Relaxed point defects in Y4W2Zr5C8 (P2/m)

Each is one defect in a periodic cell, named by the atoms that it adds and removes. Nearby atoms may have rearranged, and its site needn't be the most stable one. Unless it was free, the lattice is the bulk crystal's, which may come from another functional.

One interstitial He atom (C24HeW6Y12Zr15, net moment 0.2 μB), relaxed in r2SCAN with the lattice free:
58
Lattice="8.223 -3.339 -0.2118 0.0011 -10.0143 0.0007 9.2925 3.3378 -11.4021" pbc="T T T"
He 9.085 -4.993 -11.128
Y 11.712 -1.649 -10.969
Y 11.71 1.7 -10.97
Y 11.739 -4.98 -10.949
W 14.03 -6.653 -9.487
W 14.023 -3.309 -9.485
W 14.02 0.027 -9.489
C 12.909 -8.317 -8.816
Y 8.615 -4.979 -8.75
C 12.922 -4.981 -8.814
Y 8.612 -1.643 -8.771
C 12.908 -1.638 -8.814
Y 8.612 1.702 -8.769
C 7.267 -6.646 -7.724
Zr 11.503 -6.648 -7.708
C 7.265 -3.313 -7.724
Zr 11.502 -3.311 -7.711
C 7.267 0.03 -7.732
Zr 11.51 0.028 -7.699
C 10.129 -8.318 -6.858
C 10.128 -1.64 -6.861
C 10.126 -4.98 -6.85
Zr 6.001 -1.641 -6.652
Zr 6.003 1.698 -6.651
Zr 6.004 -4.978 -6.65
Zr 8.763 -9.985 -5.81
Zr 8.76 -6.647 -5.803
Zr 8.76 -3.31 -5.808
C 4.65 -6.647 -5.701
C 4.65 -3.307 -5.7
C 4.649 0.027 -5.702
Zr 11.52 -11.656 -4.965
Zr 11.519 -8.315 -4.963
Zr 11.519 -4.979 -4.963
C 7.395 -8.316 -4.753
C 7.394 -4.978 -4.752
C 7.396 -1.639 -4.765
Zr 6.019 -9.985 -3.906
C 10.259 -9.984 -3.886
Zr 6.013 -6.647 -3.915
C 10.256 -6.649 -3.88
Zr 6.017 -3.308 -3.905
C 10.257 -3.308 -3.888
Y 8.908 -11.653 -2.87
C 4.616 -8.316 -2.797
Y 8.911 -8.323 -2.841
C 4.616 -4.982 -2.799
Y 8.91 -4.974 -2.841
C 4.604 -1.637 -2.802
W 3.495 -9.982 -2.128
W 3.504 -6.647 -2.126
W 3.499 -3.311 -2.129
Y 5.778 -11.653 -0.659
Y 5.811 -8.322 -0.643
Y 5.807 -4.974 -0.643
C 4.111 -9.986 -0.106
C 4.123 -6.649 -0.105
C 4.103 -3.311 -0.107
